Relaxed structures: Pca21 Bi2MoO6(100) on C2/c Y2MoO6(010)

1 cell of Bi2MoO6(100) on 1 of Y2MoO6(010), with [001] along [001]; the film is strained by −2.3% and −4.5% in the plane and +2.9% along its normal. The learned potential PET-MAD placed the film on the substrate, for up to three pairs of terminations. DFT then relaxed up to 6 Å on each side of the interface, with the rest of the substrate held and the rest of the film rigid, and the same atoms of each slab alone.

The interface (28 Bi, 30 Mo, 180 O and 32 Y atoms), relaxed in r2SCAN+rVV10:
270
Lattice="5.3349 0 0 0.2295 15.4876 0 0 0 56" pbc="T T F"
O 2.655 1.366 7.195
O 3.098 6.318 7.201
O 5.146 9.162 7.2
O 0.233 14.112 7.198
O 5.03 4.219 7.425
O 3.21 11.257 7.428
Y 4.002 -0.001 8.105
Y 1.408 2.579 8.242
Y 1.492 12.906 8.242
Mo 3.98 5.308 8.333
Mo 4.264 10.169 8.332
Y 1.456 7.74 8.475
O 2.839 4.1 9.104
O 5.406 11.378 9.1
O 5.296 6.224 9.217
O 2.955 9.25 9.223
O 0.094 1.167 9.346
O 2.806 14.321 9.348
O 2.697 6.583 9.817
O 0.216 8.896 9.818
O 2.828 1.614 10.003
O 5.408 13.868 10.004
O 0.17 3.559 10.167
O 2.731 11.927 10.165
Mo 4.236 2.438 10.811
Mo 3.996 13.052 10.813
Y 1.333 0 10.857
Y 1.63 5.154 11.108
Y 1.266 10.335 11.108
Y 4.116 7.745 11.159
O 3.411 3.648 11.829
O 4.821 11.84 11.829
O 4.881 1.24 11.965
O 3.35 14.248 11.968
O 0.159 6.322 12.165
O 2.737 9.167 12.166
O 2.831 6.325 12.586
O 5.401 9.163 12.586
O 2.194 1.238 12.726
O 0.703 14.25 12.726
O 0.738 3.647 12.943
O 2.159 11.84 12.943
Y 1.448 7.744 13.567
Y 4.282 5.131 13.659
Y 3.95 10.356 13.659
Y 4.001 0 13.869
Mo 1.553 2.388 13.938
Mo 1.344 13.099 13.938
O 2.78 3.549 14.633
O 5.452 11.939 14.633
O 0.153 1.635 14.805
O 2.744 13.852 14.805
O 5.384 6.614 14.977
O 2.848 8.874 14.977
O 2.733 1.13 15.282
O 5.499 14.358 15.282
O 2.629 6.108 15.454
O 0.268 9.379 15.454
O 5.337 4.195 15.627
O 2.895 11.293 15.627
Mo 1.23 5.355 16.321
Mo 1.668 10.132 16.321
Y 4.116 7.744 16.391
Y 3.835 2.612 16.6
Y 4.397 12.875 16.6
Y 1.334 0 16.693
O 2.045 4.096 17.316
O 0.852 11.391 17.316
O 0.588 6.506 17.533
O 2.309 8.982 17.533
O 5.286 1.419 17.674
O 2.946 14.069 17.674
O 2.619 1.419 18.076
O 0.278 14.069 18.076
O 3.255 6.506 18.217
O 4.976 8.982 18.217
O 4.712 4.096 18.433
O 3.52 11.391 18.433
Y 4.001 0 19.057
Y 1.167 2.612 19.149
Y 1.73 12.875 19.149
Mo 3.897 5.355 19.429
Y 1.448 7.744 19.359
Mo 4.335 10.132 19.429
O 2.67 4.195 20.123
O 0.227 11.293 20.123
O 5.296 6.108 20.295
O 2.936 9.379 20.295
O 0.066 1.13 20.468
O 2.832 14.358 20.468
O 2.717 6.614 20.772
O 0.18 8.874 20.772
O 2.821 1.635 20.945
O 5.411 13.852 20.945
O 0.113 3.549 21.117
O 2.785 11.939 21.117
Mo 4.22 2.388 21.811
Mo 4.012 13.099 21.811
Y 1.334 0 21.881
Y 1.615 5.131 22.09
Y 1.282 10.356 22.09
Y 4.116 7.744 22.183
O 3.405 3.647 22.806
O 4.827 11.84 22.806
O 4.862 1.238 23.023
O 3.37 14.25 23.023
O 0.17 6.322 23.176
O 2.727 9.164 23.168
O 2.834 6.332 23.55
O 5.402 9.152 23.555
O 0.712 14.249 23.73
O 2.186 1.228 23.756
O 0.731 3.621 23.946
O 2.143 11.866 23.907
Y 1.461 7.745 24.595
Y 3.936 10.309 24.633
Y 4.285 5.172 24.662
Y 4.019 0.002 24.857
Mo 1.576 2.41 24.942
Mo 1.322 13.077 24.925
O 5.324 11.989 25.516
O 2.869 3.502 25.561
O 2.705 13.901 25.809
O 0.239 1.594 25.891
O 5.409 6.578 25.997
O 2.917 8.877 25.994
O 2.822 1.137 26.324
O 2.619 6.107 26.35
O 0.367 9.263 26.345
O 5.481 14.374 26.295
O 2.636 11.371 26.487
O 0.062 4.14 26.584
Mo 1.292 5.308 27.286
Mo 1.604 10.141 27.339
Y 4.185 7.781 27.415
Y 4.232 12.842 27.443
Y 1.389 0.034 27.595
Y 3.966 2.615 27.591
O 2.142 3.979 28.132
O 0.411 11.18 28.131
O 0.534 6.257 28.588
O 2.48 9.17 28.582
O 3.121 14.304 28.652
O 0.056 1.334 28.883
O 3.197 6.339 28.913
O 0.526 13.673 28.863
O 2.727 1.428 29.097
O 2.95 11.858 29.122
O 5.169 8.826 29.219
O 4.583 3.93 29.578
Mo 1.846 13.126 29.958
Bi 3.997 0.129 30.283
Mo 3.945 5.463 30.255
Bi 1.372 2.562 30.351
Bi 1.359 7.848 30.408
Bi 4.383 10.413 30.474
O 1.872 14.659 30.914
O 4.751 6.886 31.007
O 1.032 11.953 31.03
O 2.54 5.091 31.243
O 3.551 12.903 31.482
O 0.17 1.42 31.81
O 2.892 1.444 31.77
O 3.006 9.201 31.767
O 0.37 9.148 31.894
O 5.214 4.807 32.151
O 1.875 3.381 33.09
O 1.707 6.852 33.062
O 4.708 11.213 33.116
Bi 1.408 0.234 33.172
Bi 4.06 2.624 33.202
Mo 1.277 5.074 33.211
Bi 4.209 7.946 33.241
Bi 1.586 10.386 33.193
Mo 4.122 12.908 33.151
O 4.843 14.558 33.218
O 2.693 12.827 34.182
O 3.209 5.086 34.419
O 2.857 1.455 34.628
O 0.322 9.195 34.597
O 2.966 9.176 34.642
O 0.147 1.414 34.66
O 0.554 4.983 34.832
O 5.417 12.744 34.992
O 1.904 14.752 35.644
O 4.553 7.009 35.736
Bi 3.975 0.176 35.921
Bi 1.473 7.925 35.935
Mo 4.012 5.274 35.981
Bi 1.322 2.628 36.143
Bi 4.159 10.376 36.124
Mo 1.454 13.034 36.08
O 1.955 11.284 36.333
O 4.423 3.548 36.432
O 2.636 5.558 37.065
O 3.326 13.321 37.237
O 2.782 1.33 37.408
O 0.295 9.083 37.419
O 0.111 1.327 37.472
O 2.951 9.081 37.46
O 0.659 13.315 37.647
O 5.303 5.556 37.815
O 1.757 3.549 38.45
O 4.622 11.288 38.551
Bi 3.989 2.627 38.741
Bi 1.492 10.378 38.762
Mo 4.122 13.038 38.803
Mo 1.344 5.275 38.897
Bi 4.141 7.929 38.937
Bi 1.308 0.174 38.958
O 1.882 7.011 39.144
O 4.572 14.757 39.237
O 2.75 12.751 39.89
O 3.221 4.984 40.047
O 2.775 1.471 40.223
O 0.284 9.216 40.225
O 0.111 1.474 40.291
O 2.955 9.219 40.288
O 0.554 4.983 40.466
O 5.417 12.744 40.626
O 1.904 14.752 41.278
O 4.553 7.009 41.37
Bi 3.975 0.176 41.555
Mo 4.012 5.274 41.615
Bi 1.473 7.925 41.569
Mo 1.454 13.034 41.714
Bi 1.322 2.628 41.777
Bi 4.159 10.376 41.758
O 1.955 11.284 41.967
O 4.423 3.548 42.066
O 2.636 5.558 42.699
O 3.326 13.321 42.871
O 2.782 1.33 43.042
O 0.129 1.3 43.121
O 0.295 9.083 43.053
O 2.944 9.08 43.11
O 0.658 13.313 43.274
O 5.324 5.595 43.425
O 1.713 3.515 44.048
O 4.513 11.233 44.056
Bi 3.949 2.653 44.38
Bi 1.409 10.445 44.396
Mo 4.115 12.99 44.435
Mo 1.315 5.231 44.545
Bi 1.349 0.221 44.607
Bi 4.16 8.006 44.551
O 1.937 6.935 44.882
O 4.7 14.66 45.019
O 2.693 12.861 45.429
O 3.149 4.734 45.777
O 0.27 9.212 45.843
O 2.801 1.473 45.931
O 0.112 1.568 45.933
O 0.431 4.91 46.038
O 2.935 9.302 45.955
O 5.46 12.23 46.149
Bi 1.48 7.911 47.081
O 1.389 14.689 47.11
Bi 4.136 0.183 47.154
O 4.291 7.042 47.239
Mo 3.772 5.321 47.36
Mo 1.185 12.936 47.417
Bi 0.989 2.745 47.606
Bi 3.791 10.229 47.758
O 2.702 12.05 47.877
O 4.758 4.142 48.281
O 2.328 5.415 48.297
O 2.105 9.319 48.529
O 5.086 1.43 48.567
O 5.521 12.859 48.795

The strained slab of Pca21 Bi2MoO6(100) alone (28 Bi, 14 Mo and 84 O atoms), relaxed in r2SCAN+rVV10:
126
Lattice="5.3349 0 0 0.2295 15.4876 0 0 0 33.6" pbc="T T F"
O 2.786 5.477 6.818
O 2.272 1.352 7.109
O 4.754 8.934 7.16
O 5.092 12.887 7.36
O 2.21 14.141 7.371
O 5.29 6.211 7.824
Bi 1.093 8.006 7.918
Bi 3.55 0.054 8.024
Mo 3.742 5.341 8.219
Mo 1.208 12.966 8.28
O 1.715 11.238 8.401
Bi 1.429 2.649 8.532
O 3.906 3.582 8.516
Bi 4.169 10.384 8.573
O 2.654 6.027 9.475
O 3.23 13.434 9.627
O 2.773 1.24 9.729
O 0.136 1.336 9.727
O 0.283 8.982 9.725
O 2.954 9.093 9.807
O 0.614 13.538 9.876
O 5.231 5.433 10.26
O 1.887 3.632 10.648
O 4.673 11.365 10.772
Bi 4.024 2.588 11.049
Bi 1.507 10.301 11.102
Mo 4.106 13.091 11.117
Mo 1.337 5.322 11.23
Bi 1.27 0.162 11.281
Bi 4.076 7.875 11.278
O 1.769 7.068 11.579
O 4.561 14.787 11.61
O 2.778 12.723 12.236
O 3.228 4.999 12.388
O 2.803 1.496 12.536
O 0.267 9.217 12.541
O 0.119 1.501 12.611
O 2.945 9.234 12.615
O 0.562 4.982 12.801
O 5.426 12.744 12.961
O 1.913 14.751 13.613
O 4.561 7.008 13.705
Bi 3.984 0.175 13.89
Bi 1.481 7.924 13.904
Mo 4.021 5.273 13.95
Mo 1.463 13.033 14.049
Bi 1.33 2.627 14.112
Bi 4.168 10.375 14.093
O 1.964 11.284 14.302
O 4.432 3.547 14.401
O 2.644 5.557 15.034
O 3.335 13.32 15.206
O 0.119 1.326 15.441
O 2.791 1.329 15.377
O 0.304 9.082 15.388
O 2.96 9.08 15.428
O 0.668 13.314 15.616
O 5.311 5.555 15.784
O 1.766 3.548 16.419
O 4.63 11.287 16.52
Bi 3.998 2.627 16.71
Bi 1.501 10.377 16.731
Mo 4.131 13.037 16.772
Bi 1.317 0.173 16.927
Mo 1.353 5.274 16.866
Bi 4.15 7.928 16.906
O 1.891 7.01 17.113
O 4.581 14.756 17.206
O 2.759 12.75 17.859
O 3.229 4.983 18.016
O 2.784 1.471 18.192
O 0.293 9.215 18.194
O 0.12 1.473 18.261
O 2.964 9.218 18.257
O 0.562 4.982 18.435
O 5.426 12.744 18.595
O 1.913 14.751 19.247
O 4.561 7.008 19.339
Bi 3.984 0.175 19.524
Bi 1.481 7.924 19.538
Mo 4.021 5.273 19.584
Bi 1.33 2.627 19.746
Bi 4.168 10.375 19.727
Mo 1.463 13.033 19.683
O 1.964 11.284 19.936
O 4.432 3.547 20.035
O 2.644 5.557 20.668
O 3.335 13.32 20.84
O 2.791 1.329 21.011
O 0.304 9.082 21.022
O 0.138 1.3 21.09
O 2.953 9.079 21.079
O 0.667 13.313 21.243
O 5.333 5.594 21.394
O 1.722 3.514 22.017
O 4.521 11.232 22.025
Bi 3.958 2.652 22.349
Bi 1.418 10.444 22.365
Mo 4.124 12.989 22.404
Mo 1.323 5.23 22.514
Bi 4.169 8.005 22.52
Bi 1.358 0.22 22.576
O 1.946 6.934 22.851
O 4.709 14.659 22.988
O 2.702 12.86 23.398
O 3.158 4.733 23.746
O 0.279 9.211 23.811
O 2.81 1.472 23.9
O 0.121 1.567 23.902
O 2.944 9.302 23.924
O 0.439 4.91 24.006
O 5.468 12.229 24.118
Bi 1.489 7.91 25.05
Bi 4.144 0.182 25.123
O 1.397 14.689 25.079
O 4.3 7.041 25.208
Mo 3.781 5.321 25.329
Mo 1.194 12.935 25.386
Bi 0.998 2.744 25.575
Bi 3.8 10.228 25.727
O 2.711 12.049 25.846
O 4.767 4.141 26.25
O 2.337 5.415 26.266
O 5.095 1.429 26.536
O 2.114 9.318 26.498
O 0.195 12.858 26.764

The interface (28 Bi, 30 Mo, 180 O and 32 Y atoms), relaxed in r2SCAN+rVV10:
270
Lattice="5.3349 0 0 0.2295 15.4876 0 0 0 56" pbc="T T F"
O 2.655 1.366 7.277
O 3.098 6.318 7.282
O 5.146 9.162 7.281
O 0.233 14.112 7.279
O 5.03 4.219 7.506
O 3.21 11.257 7.509
Y 4.002 -0.001 8.187
Y 1.408 2.579 8.323
Y 1.492 12.906 8.323
Mo 3.98 5.308 8.414
Mo 4.264 10.169 8.413
Y 1.456 7.74 8.556
O 2.839 4.1 9.185
O 5.406 11.378 9.181
O 5.296 6.224 9.299
O 2.955 9.25 9.304
O 0.094 1.167 9.427
O 2.806 14.321 9.429
O 2.697 6.583 9.898
O 0.216 8.896 9.899
O 2.828 1.614 10.085
O 5.408 13.868 10.085
O 0.17 3.559 10.248
O 2.731 11.927 10.246
Y 1.333 0 10.938
Mo 4.236 2.438 10.892
Mo 3.996 13.052 10.894
Y 1.63 5.154 11.189
Y 4.116 7.745 11.24
Y 1.266 10.335 11.189
O 3.411 3.648 11.91
O 4.821 11.84 11.91
O 4.881 1.24 12.047
O 3.35 14.248 12.049
O 0.159 6.322 12.246
O 2.737 9.167 12.247
O 2.831 6.325 12.667
O 5.401 9.163 12.667
O 2.194 1.238 12.807
O 0.703 14.25 12.807
O 0.738 3.647 13.024
O 2.159 11.84 13.024
Y 1.448 7.744 13.648
Y 4.282 5.131 13.74
Y 3.95 10.356 13.74
Y 4.001 0 13.95
Mo 1.553 2.388 14.02
Mo 1.344 13.099 14.02
O 2.78 3.549 14.714
O 5.452 11.939 14.714
O 0.153 1.635 14.886
O 2.744 13.852 14.886
O 5.384 6.614 15.059
O 2.848 8.874 15.059
O 2.733 1.13 15.363
O 5.499 14.358 15.363
O 2.629 6.108 15.535
O 0.268 9.379 15.535
O 5.337 4.195 15.708
O 2.895 11.293 15.708
Mo 1.23 5.355 16.402
Mo 1.668 10.132 16.402
Y 4.116 7.744 16.472
Y 3.835 2.612 16.681
Y 4.397 12.875 16.681
Y 1.334 0 16.774
O 2.045 4.096 17.397
O 0.852 11.391 17.397
O 0.588 6.506 17.614
O 2.309 8.982 17.614
O 5.286 1.419 17.755
O 2.946 14.069 17.755
O 2.619 1.419 18.157
O 0.278 14.069 18.157
O 3.255 6.506 18.298
O 4.976 8.982 18.298
O 4.712 4.096 18.515
O 3.52 11.391 18.515
Y 4.001 0 19.138
Y 1.167 2.612 19.231
Y 1.73 12.875 19.231
Y 1.448 7.744 19.44
Mo 3.897 5.355 19.51
Mo 4.335 10.132 19.51
O 2.67 4.195 20.204
O 0.227 11.293 20.204
O 5.296 6.108 20.377
O 2.936 9.379 20.377
O 0.066 1.13 20.549
O 2.832 14.358 20.549
O 2.717 6.614 20.853
O 0.18 8.874 20.853
O 2.821 1.635 21.026
O 5.411 13.852 21.026
O 0.113 3.549 21.198
O 2.785 11.939 21.198
Mo 4.22 2.388 21.892
Mo 4.012 13.099 21.892
Y 1.334 0 21.962
Y 1.615 5.131 22.172
Y 1.282 10.356 22.172
Y 4.116 7.744 22.264
O 3.405 3.647 22.888
O 4.827 11.84 22.888
O 4.862 1.238 23.104
O 3.37 14.25 23.104
O 0.174 6.333 23.255
O 2.725 9.164 23.261
O 2.833 6.339 23.633
O 5.394 9.162 23.654
O 2.185 1.237 23.802
O 0.709 14.237 23.794
O 0.736 3.629 23.984
O 2.136 11.836 24.059
Y 4.296 5.18 24.725
Y 1.467 7.759 24.678
Y 3.922 10.297 24.759
Y 4.007 0.002 24.907
Mo 1.58 2.422 24.989
Mo 1.284 13.079 25.018
O 2.872 3.522 25.604
O 5.284 11.998 25.619
O 0.242 1.595 25.93
O 2.679 13.886 25.899
O 5.421 6.591 26.086
O 2.897 8.857 26.114
O 2.823 1.157 26.345
O 5.46 14.379 26.345
O 2.637 6.111 26.444
O 0.355 9.305 26.457
O 0.104 4.139 26.585
O 2.621 11.34 26.74
Mo 1.297 5.308 27.346
Y 4.196 7.773 27.508
Mo 1.554 10.116 27.544
Y 1.4 0.059 27.628
Y 3.993 2.631 27.601
Y 4.216 12.895 27.555
O 2.147 3.973 28.168
O 0.424 11.275 28.286
O 0.534 6.223 28.687
O 2.655 9.258 28.743
O 3.15 14.388 28.685
O 0.089 1.37 28.91
O 0.551 13.818 28.879
O 3.21 6.319 29.036
O 2.762 1.484 29.12
O 5.442 8.871 29.132
O 4.654 3.93 29.462
O 2.902 12.024 29.474
Mo 1.73 13.254 30.121
Bi 3.999 0.189 30.302
Bi 1.377 2.632 30.325
Mo 4.159 5.464 30.282
Bi 1.468 7.848 30.483
Bi 4.428 10.368 30.484
O 1.956 14.837 30.935
O 4.777 7.027 31.039
O 0.568 12.355 31.129
O 2.979 4.95 31.47
O 0.385 4.843 31.653
O 2.917 1.547 31.846
O 3.066 9.239 31.814
O 0.219 1.509 31.867
O 0.49 9.248 31.858
O 2.994 12.827 32.057
Mo 1.344 5.127 33.139
O 1.973 6.853 33.123
O 4.725 11.166 33.11
O 4.837 14.602 33.064
Bi 1.483 0.3 33.179
Bi 4.15 2.685 33.232
Bi 1.613 10.499 33.238
O 1.901 3.456 33.345
Bi 4.238 8.025 33.279
Mo 4.247 12.908 33.285
O 5.384 5.161 34.329
O 0.777 12.824 34.449
O 2.983 1.509 34.649
O 0.401 9.286 34.632
O 0.263 1.513 34.675
O 3.005 9.258 34.686
O 3.437 12.817 34.866
O 2.737 5.091 35.026
O 4.558 7.099 35.678
O 2.101 14.843 35.77
Bi 4.127 0.272 35.969
Bi 1.524 8.01 35.955
Mo 1.56 13.108 36.015
Mo 4.109 5.381 36.114
Bi 1.479 2.723 36.158
Bi 4.205 10.462 36.176
O 4.609 3.631 36.367
O 1.972 11.383 36.466
O 5.519 13.392 37.099
O 0.645 5.667 37.271
O 0.331 9.165 37.442
O 0.27 1.427 37.493
O 2.95 1.43 37.453
O 2.994 9.161 37.506
O 3.313 5.661 37.681
O 2.851 13.39 37.849
O 4.641 11.383 38.484
O 1.941 3.635 38.585
Bi 4.146 2.725 38.796
Mo 1.441 5.384 38.837
Bi 1.538 10.462 38.775
Mo 4.228 13.109 38.931
Bi 1.46 0.276 38.971
Bi 4.192 8.008 38.992
O 4.766 14.845 39.178
O 1.892 7.103 39.271
O 5.404 5.098 39.924
O 0.769 12.818 40.081
O 0.274 1.566 40.322
O 2.938 1.562 40.258
O 0.324 9.306 40.257
O 2.995 9.308 40.325
O 3.437 12.817 40.5
O 2.737 5.091 40.66
O 4.558 7.099 41.312
O 2.101 14.843 41.404
Bi 4.127 0.272 41.603
Bi 1.524 8.01 41.589
Mo 1.56 13.108 41.649
Mo 4.109 5.381 41.748
Bi 1.479 2.723 41.792
Bi 4.205 10.462 41.811
O 4.609 3.631 42.001
O 1.972 11.383 42.1
O 5.519 13.392 42.733
O 0.645 5.667 42.905
O 0.279 1.429 43.138
O 2.95 1.43 43.087
O 0.331 9.165 43.076
O 2.992 9.147 43.18
O 3.305 5.706 43.306
O 2.886 13.438 43.396
O 1.901 3.58 44.076
O 4.593 11.38 44.177
Bi 1.504 10.481 44.364
Bi 4.071 2.76 44.48
Mo 1.433 5.319 44.472
Mo 4.217 13.151 44.528
Bi 1.489 0.357 44.572
Bi 4.053 7.977 44.708
O 4.87 14.84 44.788
O 1.922 6.983 45.124
O 5.369 5.026 45.459
O 0.277 9.301 45.816
O 2.938 1.511 45.917
O 0.715 12.632 45.915
O 0.271 1.608 46.003
O 3.324 13.051 46.037
O 2.829 4.648 46.175
O 2.935 9.351 46.155
O 4.564 6.99 47.049
Bi 4.07 0.093 47.1
Bi 4.325 10.726 47.198
Mo 3.933 5.322 47.412
Bi 1.221 8.152 47.388
Mo 1.448 13.146 47.506
O 1.991 14.9 47.53
Bi 1.03 2.373 47.861
O 5.209 4.192 47.984
O 2.405 11.853 48.229
O 5.354 9.45 48.496
O 5.353 13.187 48.474
O 4.672 1.461 48.589
O 2.898 5.567 48.744

The strained slab of Pca21 Bi2MoO6(100) alone (28 Bi, 14 Mo and 84 O atoms), relaxed in r2SCAN+rVV10:
126
Lattice="5.3349 0 0 0.2295 15.4876 0 0 0 33.6" pbc="T T F"
O 0.434 12.983 6.896
O 2.081 1.577 7.133
O 2.507 9.131 7.211
O 2.604 5.394 7.263
O 4.911 6.848 7.644
O 2.714 14.339 7.757
Bi 3.734 0.611 7.874
O 4.622 3.675 8.06
Mo 4.037 5.405 8.224
Bi 3.856 10.319 8.262
Mo 1.402 13.224 8.271
Bi 1.603 7.799 8.536
Bi 1.481 2.955 8.602
O 2.01 11.551 8.691
O 0.247 13.897 9.453
O 0.285 9.166 9.62
O 2.994 1.403 9.729
O 0.596 5.465 9.665
O 0.306 1.547 9.752
O 3.322 5.71 9.861
O 2.977 9.204 9.881
O 2.796 13.53 10.285
O 4.692 11.569 10.548
O 2.009 3.627 10.971
Bi 1.418 10.541 11.004
Bi 4.186 2.69 11.139
Bi 1.413 0.307 11.225
Mo 1.454 5.359 11.192
Mo 4.224 13.225 11.231
Bi 4.183 8.035 11.351
O 1.879 7.126 11.501
O 4.753 14.943 11.605
O 0.105 5.102 12.312
O 0.777 12.821 12.4
O 0.326 9.354 12.516
O 0.282 1.634 12.623
O 2.961 1.598 12.564
O 2.997 9.341 12.655
O 3.457 12.853 12.806
O 2.756 5.127 12.966
O 4.578 7.135 13.619
O 2.121 14.88 13.71
Bi 4.147 0.308 13.909
Bi 1.544 8.047 13.895
Mo 1.58 13.144 13.955
Bi 1.498 2.759 14.098
Mo 4.128 5.417 14.055
Bi 4.225 10.498 14.117
O 4.629 3.667 14.307
O 1.992 11.419 14.407
O 0.204 13.428 15.039
O 0.665 5.704 15.211
O 0.29 1.463 15.434
O 2.969 1.466 15.393
O 0.351 9.201 15.382
O 3.014 9.197 15.446
O 3.333 5.697 15.621
O 2.871 13.426 15.789
O 4.661 11.419 16.425
O 1.961 3.671 16.525
Bi 4.166 2.761 16.736
Bi 1.558 10.498 16.715
Mo 1.461 5.42 16.778
Bi 1.48 0.312 16.911
Bi 4.212 8.044 16.933
Mo 4.248 13.145 16.871
O 4.786 14.882 17.118
O 1.912 7.139 17.211
O 0.089 5.134 17.865
O 0.789 12.854 18.021
O 2.958 1.599 18.199
O 0.344 9.342 18.198
O 0.294 1.602 18.262
O 3.015 9.344 18.266
O 3.457 12.853 18.441
O 2.756 5.127 18.601
O 4.578 7.135 19.253
O 2.121 14.88 19.344
Bi 4.147 0.308 19.543
Bi 1.544 8.047 19.529
Mo 1.58 13.144 19.59
Bi 1.498 2.759 19.733
Mo 4.128 5.417 19.689
Bi 4.225 10.498 19.751
O 4.629 3.667 19.942
O 1.992 11.419 20.041
O 0.204 13.428 20.673
O 0.665 5.704 20.845
O 2.969 1.466 21.028
O 0.351 9.201 21.017
O 0.298 1.465 21.078
O 3.012 9.183 21.121
O 3.325 5.742 21.247
O 2.905 13.474 21.337
O 1.92 3.616 22.017
O 4.613 11.416 22.117
Bi 1.524 10.517 22.304
Bi 4.091 2.796 22.421
Mo 1.453 5.355 22.412
Bi 1.509 0.393 22.512
Mo 4.237 13.187 22.469
Bi 4.073 8.013 22.649
O 4.89 14.876 22.729
O 1.942 7.019 23.065
O 5.389 5.062 23.4
O 0.297 9.337 23.756
O 2.958 1.547 23.857
O 0.291 1.644 23.944
O 0.735 12.668 23.855
O 3.344 13.088 23.978
O 2.849 4.684 24.116
O 2.955 9.387 24.096
Bi 4.09 0.129 25.04
O 4.584 7.026 24.99
Bi 4.344 10.762 25.138
Bi 1.241 8.188 25.329
Mo 3.953 5.359 25.353
Mo 1.468 13.182 25.446
O 2.011 14.936 25.471
Bi 1.05 2.409 25.801
O 5.229 4.228 25.924
O 2.425 11.889 26.17
O 5.373 9.486 26.436
O 5.373 13.223 26.414
O 4.692 1.497 26.529
O 2.918 5.603 26.685
